Relaxed structures from a DFT study of these cases:
- tricarbonyl(trimethylenemethane)ruthenium adsorbed on a full inhibitor layer of butylphosphonic acid (bound by BuPO3H2 + OH* → PC4H10O3* + H2O; 5.4 per nm²) on amorphous Al2O3 with 7.2 OH per nm²
- the reaction [C4H10O3P]* + Ru(tmm)(CO)3 → [C4H10O3P]Ru(tmm)(CO)2* + CO (Ru(tmm)(CO)3 = tricarbonyl(trimethylenemethane)ruthenium) at a full inhibitor layer of butylphosphonic acid (bound by BuPO3H2 + OH* → PC4H10O3* + H2O; 5.4 per nm²) on amorphous Al2O3 with 7.2 OH per nm²
- the reaction O-H* + Ru(tmm)(CO)3 → O-Ru(CO)3(tmm·H)* (Ru(tmm)(CO)3 = tricarbonyl(trimethylenemethane)ruthenium) at a full inhibitor layer of butylphosphonic acid (bound by BuPO3H2 + OH* → PC4H10O3* + H2O; 5.4 per nm²) on amorphous Al2O3 with 7.2 OH per nm²
- the reaction Ru(tmm)(CO)3 → Ru(tmm)(CO)2* + CO (Ru(tmm)(CO)3 = tricarbonyl(trimethylenemethane)ruthenium) at a full inhibitor layer of butylphosphonic acid (bound by BuPO3H2 + OH* → PC4H10O3* + H2O; 5.4 per nm²) on amorphous Al2O3 with 7.2 OH per nm²
- tricarbonyl(trimethylenemethane)ruthenium adsorbed on a full inhibitor layer of butylphosphonic acid (bound by BuPO3H2 + OH* → PC4H10O3* + H2O; 5.4 per nm²), less one molecule per cell, on amorphous Al2O3 with 7.2 OH per nm²
- the reaction [C4H10O3P]* + Ru(tmm)(CO)3 → [C4H10O3P]Ru(tmm)(CO)2* + CO (Ru(tmm)(CO)3 = tricarbonyl(trimethylenemethane)ruthenium) at a full inhibitor layer of butylphosphonic acid (bound by BuPO3H2 + OH* → PC4H10O3* + H2O; 5.4 per nm²), less one molecule per cell, on amorphous Al2O3 with 7.2 OH per nm²
- the reaction Ru(tmm)(CO)3 → Ru(tmm)(CO)2* + CO (Ru(tmm)(CO)3 = tricarbonyl(trimethylenemethane)ruthenium) at a full inhibitor layer of butylphosphonic acid (bound by BuPO3H2 + OH* → PC4H10O3* + H2O; 5.4 per nm²), less one molecule per cell, on amorphous Al2O3 with 7.2 OH per nm²
- the reaction O-H* + Ru(tmm)(CO)3 → O-Ru(CO)3(tmm·H)* (Ru(tmm)(CO)3 = tricarbonyl(trimethylenemethane)ruthenium) at a full inhibitor layer of butylphosphonic acid (bound by BuPO3H2 + OH* → PC4H10O3* + H2O; 5.4 per nm²), less one molecule per cell, on amorphous Al2O3 with 7.2 OH per nm²

They can include metastable forms and reference structures, such as a clean host or a free molecule. Learned potentials proposed many of the starting structures, and made any amorphous part.

A slab (Al36C27H65O74P5Ru), relaxed in r2SCAN+rVV10 with the first 52 atoms held:
208
Lattice="10.3634 0 0 -0.0736 10.699 0 0 0 35" pbc="T T F"
H 0.559 4.656 6
H 9.607 0.713 6.199
H 5.632 10.403 6.731
O 0.467 5.129 6.829
O 9.748 10.666 6.761
H 9.216 6.821 7.071
O 5.081 10.394 7.52
H 5.85 3.325 7.611
H 1.074 0.032 7.696
O 8.667 6.339 7.703
O 9.895 2.857 7.856
O 7.309 9.059 7.923
O 7.394 1.112 8.008
O 5.21 2.731 8.013
O 2.407 3.369 8.13
Al 9.449 4.684 8.081
Al 1.776 5.05 8.104
O 2.843 6.349 8.106
Al 8.641 10.293 8.097
O 1.708 0.529 8.281
Al 1.059 2.227 8.485
Al 5.694 1.061 8.626
O 7.882 4.029 8.639
O 9.609 8.793 8.656
Al 8.473 2.212 8.85
Al 5.698 9.097 8.78
Al 8.071 7.672 8.858
O 3.776 9.044 9.201
Al 3.864 3.176 9.336
O 0.419 4.942 9.326
O 9.387 0.712 9.424
Al 3.141 7.388 9.432
O 4.031 1.361 9.509
O 6.329 7.542 9.528
Al 2.936 10.63 9.5
O 5.972 10.427 9.972
Al 6.879 4.149 10.114
O 0.801 2.328 10.245
O 5.134 4.168 10.174
Al 10.305 8.272 10.16
O 1.593 7.613 10.329
O 9.011 7.104 10.36
O 7.605 2.534 10.503
O 2.728 4.054 10.619
Al 0.226 0.58 10.739
O 4.096 6.629 10.674
Al 0.954 4.024 10.781
O 1.936 10.629 10.955
O 7.274 5.504 11.122
Al 5.875 6.843 11.183
O 9.971 9.604 11.252
Al 4.009 4.947 11.604
Al 8.898 5.912 11.696
Al 5.813 10.248 11.697
O 10.046 4.493 11.928
Al 8.183 1.96 12.091
Al 2.014 7.272 12.084
O 6.22 8.52 12.19
O 9.838 1.359 12.275
O 4.355 0.205 12.372
O 7.116 0.549 12.538
O 2.477 5.604 12.535
O 5.27 5.899 12.638
O 4.536 3.46 12.654
O 0.318 7.479 12.661
Al 2.493 10.369 12.661
Al 10.058 9.166 12.899
O 2.783 8.558 13.061
Al 4.044 1.841 13.156
O 7.643 3.209 13.265
O 2.366 1.47 13.367
O 0.865 10.27 13.444
O 8.688 5.929 13.462
Al 5.975 3.538 13.775
Al 9.632 4.381 13.819
Al 6.993 8.591 13.817
Al 0.58 1.304 13.886
O 8.724 8.631 13.867
Al 6.789 0.818 14.283
O 5.408 1.889 14.331
Al 2.272 5.257 14.26
Al 5.085 6.138 14.341
Al 9.901 7.003 14.328
O 10.099 2.792 14.481
O 0.591 5.478 14.481
O 3.41 6.571 14.727
O 6.172 9.898 14.743
O 6.319 7.3 14.798
O 5.692 4.685 15.05
Al 2.661 8.201 14.969
O 2.849 3.801 15.068
O 0.883 8.112 15.13
O 8.162 1.106 15.217
O 3.405 9.877 15.274
O 0.716 0.588 15.644
H 2.743 10.529 15.586
H 6.735 7.024 15.65
O 9.009 4.479 15.85
Al 8.764 2.638 15.874
O 9.174 6.974 15.992
H 0.56 8.276 16.024
Al 5.036 9.917 16.101
H 8.472 10.575 16.191
P 3.091 3.306 16.517
O 2.866 1.771 16.589
O 7.124 3.091 16.647
P 8.682 5.732 16.707
H 3.802 1.328 16.829
H 6.637 2.299 16.914
O 7.182 5.873 16.908
O 2.874 7.863 16.876
O 9.084 10.188 16.897
O 5.028 0.641 17.039
P 10.317 0.556 16.952
O 4.487 3.471 17.028
Al 5.893 4.572 16.974
O 5.277 8.469 17.022
H 1.974 5.234 17.144
O 4.643 6.042 17.16
O 9.735 1.954 17.264
H 0.938 3.819 17.332
C 1.937 4.212 17.539
P 4.212 7.445 17.517
H 5.412 0.967 17.9
H 1.265 9.652 17.952
H 0.121 6.042 18.188
C 9.462 5.68 18.318
C 0.887 10.628 18.283
H 1.828 0.581 18.377
H 9.52 4.645 18.668
O 6.124 4.334 18.829
H 8.553 7.556 18.908
C 2.243 4.233 19.039
O 6.002 1.739 19.15
H 3.282 4.536 19.201
C 8.69 6.547 19.317
C 4.142 7.628 19.302
H 1.022 2.505 19.364
H 7.687 6.127 19.428
H 5.396 9.379 19.394
H 3.689 9.748 19.369
H 2.752 2.192 19.484
H 8.583 2.796 19.518
H 1.615 5.008 19.496
H 9.673 9.799 19.513
H 3.163 7.277 19.644
C 0.15 10.494 19.617
C 1.965 2.911 19.744
P 6.289 3.099 19.7
H 4.884 6.929 19.705
C 4.428 9.053 19.784
H 10.151 0.76 19.897
C 7.968 3.141 20.358
H 1.481 9.031 20.445
H 8.225 4.186 20.547
H 10.245 7.283 20.629
C 9.362 6.634 20.685
C 1.096 10.022 20.713
H 1.968 10.683 20.731
O 5.298 3.377 20.951
H 9.735 5.644 20.978
C 1.883 3.066 21.255
C 4.445 9.157 21.302
H 5.763 0.223 21.375
H 5.05 2.541 21.368
H 4.036 0.562 21.486
H 1.056 3.728 21.533
H 7.997 8.126 21.475
H 7.723 1.344 21.551
H 9.312 2.066 21.642
C 8.244 2.307 21.611
H 2.798 3.506 21.652
C 8.39 7.141 21.742
H 5.197 8.463 21.693
H 3.487 8.817 21.71
H 1.721 2.109 21.757
H 7.535 6.463 21.824
C 4.748 10.563 21.797
H 4.301 5.364 21.934
H 2.695 6.242 22.126
H 9.955 9.322 22.113
C 0.461 9.98 22.094
H 0.198 0.274 22.401
C 3.637 5.939 22.569
H 8.853 7.216 22.728
H 1.171 9.626 22.846
C 7.884 3.025 22.909
H 6.838 3.341 22.877
H 4.812 10.598 22.885
H 8.482 3.942 22.976
C 4.188 6.738 23.618
H 6.045 5.615 23.662
O 4.479 2.32 23.942
H 7.509 1.261 24.108
C 8.127 2.162 24.137
H 2.283 7.661 24.086
H 9.172 1.849 24.196
C 4.062 3.351 24.223
C 5.34 6.183 24.258
O 0.43 4.483 24.37
C 1.55 4.692 24.49
C 3.228 7.329 24.497
Ru 3.413 5.096 24.63
H 7.891 2.7 25.058
H 5.742 6.677 25.134
H 3.575 7.852 25.38
C 3.557 4.971 26.539
O 3.659 4.928 27.677

A slab (Al36C20H59O71P5), relaxed in r2SCAN+rVV10 with the first 52 atoms held:
191
Lattice="10.3634 0 0 -0.0736 10.699 0 0 0 32.5" pbc="T T F"
H 0.559 4.656 6
H 9.607 0.713 6.199
H 5.632 10.403 6.731
O 0.467 5.129 6.829
O 9.748 10.666 6.761
H 9.216 6.821 7.071
O 5.081 10.394 7.52
H 5.85 3.325 7.611
H 1.074 0.032 7.696
O 8.667 6.339 7.703
O 9.895 2.857 7.856
O 7.309 9.059 7.923
O 7.394 1.112 8.008
O 5.21 2.731 8.013
O 2.407 3.369 8.13
Al 9.449 4.684 8.081
Al 1.776 5.05 8.104
O 2.843 6.349 8.106
Al 8.641 10.293 8.097
O 1.708 0.529 8.281
Al 1.059 2.227 8.485
Al 5.694 1.061 8.626
O 7.882 4.029 8.639
O 9.609 8.793 8.656
Al 8.473 2.212 8.85
Al 5.698 9.097 8.78
Al 8.071 7.672 8.858
O 3.776 9.044 9.201
Al 3.864 3.176 9.336
O 0.419 4.942 9.326
O 9.387 0.712 9.424
Al 3.141 7.388 9.432
O 4.031 1.361 9.509
O 6.329 7.542 9.528
Al 2.936 10.63 9.5
O 5.972 10.427 9.972
Al 6.879 4.149 10.114
O 0.801 2.328 10.245
O 5.134 4.168 10.174
Al 10.305 8.272 10.16
O 1.593 7.613 10.329
O 9.011 7.104 10.36
O 7.605 2.534 10.503
O 2.728 4.054 10.619
Al 0.226 0.58 10.739
O 4.096 6.629 10.674
Al 0.954 4.024 10.781
O 1.936 10.629 10.955
O 7.274 5.504 11.122
Al 5.875 6.843 11.183
O 9.971 9.604 11.252
Al 4.009 4.947 11.604
Al 8.897 5.913 11.697
Al 5.815 10.246 11.697
O 10.043 4.493 11.927
Al 8.185 1.959 12.089
Al 2.015 7.274 12.085
O 6.221 8.518 12.192
O 9.84 1.36 12.273
O 4.356 0.203 12.371
O 7.118 0.548 12.538
O 2.475 5.605 12.532
O 5.268 5.899 12.639
O 4.54 3.457 12.65
O 0.317 7.479 12.661
Al 2.492 10.369 12.66
Al 10.055 9.166 12.9
O 2.783 8.561 13.063
Al 4.048 1.839 13.154
O 7.652 3.214 13.263
O 2.369 1.468 13.365
O 0.863 10.27 13.445
O 8.686 5.93 13.463
Al 5.98 3.536 13.769
Al 9.625 4.376 13.815
Al 6.991 8.584 13.822
Al 0.582 1.305 13.884
O 8.722 8.627 13.869
Al 6.793 0.809 14.284
O 5.416 1.887 14.327
Al 2.268 5.256 14.255
Al 5.078 6.137 14.342
Al 9.904 6.999 14.329
O 10.098 2.79 14.478
O 0.587 5.473 14.477
O 3.403 6.57 14.723
O 6.173 9.892 14.749
O 6.306 7.302 14.81
O 5.688 4.681 15.042
Al 2.663 8.204 14.972
O 2.851 3.799 15.06
O 0.885 8.112 15.129
O 8.173 1.094 15.21
O 3.417 9.877 15.287
O 0.73 0.603 15.643
H 2.756 10.535 15.589
H 6.732 7 15.652
Al 8.761 2.63 15.869
O 9.012 4.47 15.858
O 9.191 6.966 15.998
H 0.561 8.273 16.024
Al 5.048 9.918 16.117
H 8.495 10.557 16.191
P 3.09 3.304 16.509
O 2.896 1.763 16.572
O 7.109 3.075 16.618
P 8.683 5.726 16.707
H 3.839 1.341 16.81
H 6.59 2.284 16.824
O 7.182 5.876 16.884
O 2.876 7.862 16.876
O 9.112 10.181 16.898
P 10.332 0.564 16.951
O 5.085 0.669 17.025
O 4.477 3.49 17.036
Al 5.898 4.57 16.959
H 1.912 5.204 17.106
O 4.655 6.052 17.13
O 5.27 8.49 17.073
O 9.732 1.953 17.264
H 0.924 3.764 17.338
C 1.914 4.191 17.524
P 4.209 7.44 17.523
H 5.401 0.975 17.921
H 1.305 9.682 17.953
H 0.099 6.024 18.216
C 9.434 5.673 18.33
C 0.915 10.655 18.28
H 1.848 0.621 18.368
H 9.475 4.641 18.688
O 6.162 4.339 18.802
H 8.517 7.557 18.882
C 2.236 4.265 19.018
O 5.828 1.773 19.238
H 3.267 4.601 19.159
C 8.655 6.557 19.31
C 4.11 7.555 19.314
H 1.08 2.505 19.422
H 7.655 6.133 19.427
H 2.819 2.261 19.543
H 1.593 5.035 19.459
H 5.441 9.236 19.523
H 3.756 9.689 19.463
H 9.709 9.824 19.516
H 8.509 2.972 19.593
H 3.106 7.237 19.617
C 0.185 10.52 19.616
P 6.195 3.136 19.73
H 4.806 6.803 19.704
C 2.009 2.963 19.777
H 10.187 0.786 19.897
C 4.446 8.94 19.868
H 1.508 9.05 20.442
C 7.845 3.106 20.456
H 10.226 7.294 20.597
H 2.088 0.001 20.716
C 9.327 6.671 20.674
C 1.135 10.046 20.707
O 5.186 3.554 20.922
H 8.045 4.1 20.871
H 7.924 1.037 21.046
H 9.673 5.682 20.996
H 4.753 2.765 21.267
C 1.917 3.186 21.282
H 7.997 8.221 21.408
C 4.415 8.98 21.391
C 8.139 2.017 21.487
H 1.018 3.756 21.53
H 4.101 0.401 21.618
H 2.772 3.758 21.649
H 5.734 10.688 21.56
H 9.218 2.029 21.688
C 8.371 7.239 21.714
H 1.87 2.242 21.832
H 7.504 6.584 21.834
H 5.126 8.24 21.777
H 3.428 8.67 21.751
C 4.765 10.357 21.939
H 9.97 9.404 22.106
C 0.507 10.019 22.091
H 0.293 0.325 22.407
H 6.331 2.068 22.669
H 8.846 7.351 22.69
C 7.41 2.155 22.819
H 1.199 9.621 22.837
H 4.799 10.362 23.03
H 7.577 3.16 23.221
H 7.706 0.099 23.434
C 7.861 1.107 23.827
H 8.924 1.21 24.054
H 7.31 1.187 24.765

A slab (Al36C20H59O71P5), relaxed in r2SCAN+rVV10 with the first 52 atoms held:
191
Lattice="10.3634 0 0 -0.0736 10.699 0 0 0 32.5" pbc="T T F"
H 0.559 4.656 6
H 9.607 0.713 6.199
H 5.632 10.403 6.731
O 0.467 5.129 6.829
O 9.748 10.666 6.761
H 9.216 6.821 7.071
O 5.081 10.394 7.52
H 5.85 3.325 7.611
H 1.074 0.032 7.696
O 8.667 6.339 7.703
O 9.895 2.857 7.856
O 7.309 9.059 7.923
O 7.394 1.112 8.008
O 5.21 2.731 8.013
O 2.407 3.369 8.13
Al 9.449 4.684 8.081
Al 1.776 5.05 8.104
O 2.843 6.349 8.106
Al 8.641 10.293 8.097
O 1.708 0.529 8.281
Al 1.059 2.227 8.485
Al 5.694 1.061 8.626
O 7.882 4.029 8.639
O 9.609 8.793 8.656
Al 8.473 2.212 8.85
Al 5.698 9.097 8.78
Al 8.071 7.672 8.858
O 3.776 9.044 9.201
Al 3.864 3.176 9.336
O 0.419 4.942 9.326
O 9.387 0.712 9.424
Al 3.141 7.388 9.432
O 4.031 1.361 9.509
O 6.329 7.542 9.528
Al 2.936 10.63 9.5
O 5.972 10.427 9.972
Al 6.879 4.149 10.114
O 0.801 2.328 10.245
O 5.134 4.168 10.174
Al 10.305 8.272 10.16
O 1.593 7.613 10.329
O 9.011 7.104 10.36
O 7.605 2.534 10.503
O 2.728 4.054 10.619
Al 0.226 0.58 10.739
O 4.096 6.629 10.674
Al 0.954 4.024 10.781
O 1.936 10.629 10.955
O 7.274 5.504 11.122
Al 5.875 6.843 11.183
O 9.971 9.604 11.252
Al 4.009 4.947 11.604
Al 8.893 5.924 11.692
Al 5.811 10.252 11.703
O 10.021 4.477 11.89
Al 8.182 1.949 12.084
Al 1.996 7.262 12.079
O 6.21 8.519 12.194
O 9.845 1.379 12.282
O 4.351 0.207 12.38
O 2.451 5.594 12.519
O 7.123 0.548 12.551
O 5.264 5.907 12.647
O 0.283 7.437 12.638
O 4.551 3.463 12.66
Al 2.481 10.373 12.666
Al 10.051 9.139 12.903
O 2.753 8.552 13.057
Al 4.051 1.846 13.171
O 7.689 3.236 13.247
O 2.364 1.465 13.379
O 0.843 10.267 13.446
O 8.65 5.871 13.457
Al 9.592 4.305 13.705
Al 6.006 3.549 13.775
Al 6.973 8.575 13.827
O 8.703 8.595 13.846
Al 0.566 1.302 13.912
Al 2.228 5.241 14.243
Al 6.817 0.807 14.31
O 5.445 1.897 14.319
Al 9.863 6.935 14.319
O 0.532 5.405 14.443
Al 5.07 6.124 14.358
O 10.064 2.8 14.53
O 3.383 6.544 14.708
O 6.285 7.308 14.842
O 6.174 9.892 14.754
O 2.841 3.795 15.033
Al 2.641 8.183 14.96
O 5.736 4.695 15.057
O 0.855 8.062 15.096
O 8.186 1.107 15.251
O 3.4 9.863 15.276
H 2.736 10.52 15.576
O 0.743 0.588 15.655
H 6.741 7.021 15.666
O 9.118 6.921 15.946
Al 8.793 2.636 15.988
H 0.512 8.253 15.978
Al 5.033 9.926 16.113
H 8.506 10.528 16.182
O 9.173 4.424 16.305
P 3.081 3.32 16.49
O 2.899 1.777 16.554
O 7.092 3.057 16.608
H 6.526 2.272 16.673
H 3.849 1.368 16.751
O 2.849 7.83 16.825
P 8.732 5.777 16.875
O 9.129 10.105 16.858
P 10.347 0.487 16.964
O 5.131 0.716 16.953
O 4.466 3.529 17.004
Al 5.929 4.557 17.006
H 1.96 5.236 17.125
O 7.221 5.842 17.056
O 5.219 8.534 17.126
O 4.687 6.076 17.172
O 9.745 1.853 17.339
H 0.901 3.838 17.271
C 1.904 4.206 17.501
P 4.17 7.45 17.524
H 5.289 0.997 17.905
H 1.277 9.528 17.88
H 0.249 6.251 18.227
C 0.95 10.51 18.247
H 1.921 0.429 18.311
C 9.533 6.236 18.413
H 9.232 7.288 18.509
O 6.142 4.198 18.846
C 2.185 4.193 19.003
H 1.11 2.358 19.189
H 3.2 4.554 19.197
O 5.309 1.748 19.27
C 3.911 7.616 19.28
H 2.85 2.191 19.407
H 3.619 8.658 19.445
H 1.501 4.905 19.475
H 9.71 9.805 19.522
C 1.988 2.824 19.644
H 3.052 6.993 19.551
C 0.286 10.361 19.617
H 9.589 4.473 19.663
C 9.189 5.494 19.696
P 5.923 3.017 19.774
H 8.102 5.4 19.774
H 5.995 7.827 19.793
H 8.206 2.361 19.884
H 0.096 0.65 20.009
H 5.366 6.199 19.997
C 5.123 7.257 20.134
H 1.396 8.631 20.201
C 7.455 2.633 20.634
C 1.219 9.641 20.585
H 2.194 10.143 20.579
H 0.458 6.368 20.805
O 4.98 3.619 20.946
C 9.735 6.247 20.907
H 9.321 7.262 20.887
H 7.059 0.574 21.129
H 7.803 3.543 21.129
C 1.78 2.9 21.152
H 4.381 2.937 21.267
H 0.78 3.274 21.383
H 1.878 1.92 21.627
H 2.485 3.588 21.628
C 4.866 7.548 21.608
C 7.259 1.513 21.655
H 4.685 8.622 21.739
H 3.944 7.039 21.917
H 9.346 1.147 21.993
H 10.059 9.128 22.045
C 0.699 9.557 22.012
C 9.419 5.6 22.247
H 6.957 7.555 22.173
H 6.369 1.719 22.262
H 9.865 4.606 22.327
H 8.343 5.492 22.388
H 6.137 6.01 22.423
C 6.017 7.094 22.491
H 0.647 10.545 22.475
C 8.449 1.344 22.589
H 1.348 8.934 22.63
H 8.633 2.288 23.115
H 9.803 6.201 23.075
H 7.963 9.975 23.094
H 5.857 7.353 23.539
C 8.235 0.225 23.598
H 9.105 0.083 24.242
H 7.377 0.44 24.239

A slab (Al36C20H59O71P5), relaxed in r2SCAN+rVV10 with the first 52 atoms held:
191
Lattice="10.3634 0 0 -0.0736 10.699 0 0 0 32.5" pbc="T T F"
H 0.559 4.656 6
H 9.607 0.713 6.199
H 5.632 10.403 6.731
O 0.467 5.129 6.829
O 9.748 10.666 6.761
H 9.216 6.821 7.071
O 5.081 10.394 7.52
H 5.85 3.325 7.611
H 1.074 0.032 7.696
O 8.667 6.339 7.703
O 9.895 2.857 7.856
O 7.309 9.059 7.923
O 7.394 1.112 8.008
O 5.21 2.731 8.013
O 2.407 3.369 8.13
Al 9.449 4.684 8.081
Al 1.776 5.05 8.104
O 2.843 6.349 8.106
Al 8.641 10.293 8.097
O 1.708 0.529 8.281
Al 1.059 2.227 8.485
Al 5.694 1.061 8.626
O 7.882 4.029 8.639
O 9.609 8.793 8.656
Al 8.473 2.212 8.85
Al 5.698 9.097 8.78
Al 8.071 7.672 8.858
O 3.776 9.044 9.201
Al 3.864 3.176 9.336
O 0.419 4.942 9.326
O 9.387 0.712 9.424
Al 3.141 7.388 9.432
O 4.031 1.361 9.509
O 6.329 7.542 9.528
Al 2.936 10.63 9.5
O 5.972 10.427 9.972
Al 6.879 4.149 10.114
O 0.801 2.328 10.245
O 5.134 4.168 10.174
Al 10.305 8.272 10.16
O 1.593 7.613 10.329
O 9.011 7.104 10.36
O 7.605 2.534 10.503
O 2.728 4.054 10.619
Al 0.226 0.58 10.739
O 4.096 6.629 10.674
Al 0.954 4.024 10.781
O 1.936 10.629 10.955
O 7.274 5.504 11.122
Al 5.875 6.843 11.183
O 9.971 9.604 11.252
Al 4.009 4.947 11.604
Al 8.897 5.913 11.696
Al 5.81 10.248 11.697
O 10.049 4.498 11.93
Al 8.179 1.956 12.093
Al 2.015 7.272 12.084
O 6.218 8.522 12.195
O 9.835 1.356 12.274
O 4.351 0.204 12.372
O 7.11 0.546 12.544
O 2.483 5.605 12.537
O 5.273 5.893 12.635
O 4.53 3.456 12.653
O 0.321 7.486 12.664
Al 2.492 10.368 12.66
Al 10.055 9.171 12.899
O 2.786 8.557 13.061
Al 4.04 1.838 13.158
O 7.631 3.2 13.267
O 2.364 1.47 13.367
O 0.865 10.271 13.445
O 8.698 5.939 13.461
Al 5.965 3.53 13.773
Al 9.65 4.396 13.822
Al 6.992 8.602 13.823
Al 0.58 1.305 13.884
O 8.724 8.637 13.871
Al 6.786 0.825 14.291
O 5.398 1.886 14.339
Al 2.286 5.255 14.263
Al 5.092 6.139 14.335
Al 9.91 7.012 14.33
O 10.111 2.801 14.469
O 0.607 5.49 14.482
O 3.42 6.572 14.727
O 6.317 7.305 14.795
O 6.175 9.905 14.767
O 5.687 4.679 15.047
Al 2.664 8.199 14.965
O 2.869 3.804 15.081
O 0.888 8.121 15.131
O 8.179 1.109 15.198
O 3.402 9.873 15.276
O 0.719 0.593 15.647
H 6.731 7.015 15.648
H 2.736 10.52 15.588
Al 8.766 2.649 15.846
O 9.001 4.494 15.797
O 9.197 6.977 16.003
H 0.572 8.276 16.029
Al 5.026 9.909 16.115
H 8.478 10.584 16.184
P 3.093 3.317 16.536
O 2.842 1.789 16.623
O 7.147 3.109 16.646
P 8.671 5.728 16.681
H 3.766 1.319 16.881
O 7.17 5.892 16.86
O 2.871 7.852 16.877
O 9.082 10.209 16.902
P 10.312 0.582 16.951
Al 5.902 4.564 16.953
O 5.272 8.457 17.033
O 4.94 0.591 17.107
O 4.49 3.468 17.063
H 1.96 5.257 17.109
O 9.732 1.982 17.246
H 6.847 2.381 17.216
O 4.64 6.028 17.17
H 0.936 3.837 17.327
C 1.93 4.245 17.53
P 4.206 7.431 17.52
H 5.464 0.968 17.856
H 1.256 9.702 18.003
H 0.085 5.922 18.208
C 9.404 5.622 18.308
C 0.862 10.681 18.308
H 1.793 0.646 18.412
H 9.385 4.584 18.654
O 6.202 4.348 18.814
H 8.564 7.545 18.847
O 6.366 1.76 18.989
C 2.227 4.314 19.029
H 3.276 4.582 19.187
C 8.658 6.542 19.281
C 4.121 7.602 19.31
H 7.641 6.16 19.396
H 5.317 9.388 19.404
H 3.599 9.699 19.394
H 2.632 2.267 19.53
H 0.923 2.668 19.467
H 1.628 5.129 19.454
H 9.623 9.861 19.509
H 3.148 7.223 19.642
C 0.092 10.564 19.624
P 6.285 3.096 19.668
H 4.877 6.918 19.712
C 1.901 3.039 19.794
C 4.364 9.028 19.802
H 10.077 0.832 19.876
H 8.585 3.231 20.227
H 1.38 9.106 20.528
O 4.985 3.148 20.618
C 9.325 6.639 20.648
H 10.255 7.216 20.573
C 1.013 10.115 20.75
H 1.971 0.06 20.754
C 7.661 3.316 20.809
H 4.736 2.258 20.896
H 9.615 5.638 20.988
H 7.602 4.347 21.174
H 5.636 0.256 21.29
C 1.897 3.263 21.3
H 8.056 8.261 21.334
C 4.393 9.139 21.32
H 3.894 0.515 21.506
H 7.829 1.322 21.618
H 2.844 3.691 21.633
H 1.102 3.959 21.583
C 8.39 7.274 21.669
H 5.174 8.476 21.709
H 3.448 8.78 21.744
H 1.731 2.332 21.849
H 7.493 6.662 21.8
C 4.663 10.568 21.776
C 7.676 2.343 21.985
H 9.814 9.543 22.142
C 0.358 10.149 22.12
H 0.152 0.471 22.385
H 6.699 2.355 22.481
H 9.735 2.618 22.537
H 8.863 7.39 22.646
H 1.029 9.775 22.897
H 4.798 10.641 22.857
C 8.75 2.687 23.01
H 8.633 3.734 23.312
H 8.784 0.738 23.963
C 8.695 1.791 24.239
H 7.746 1.914 24.767
H 9.499 2.019 24.94
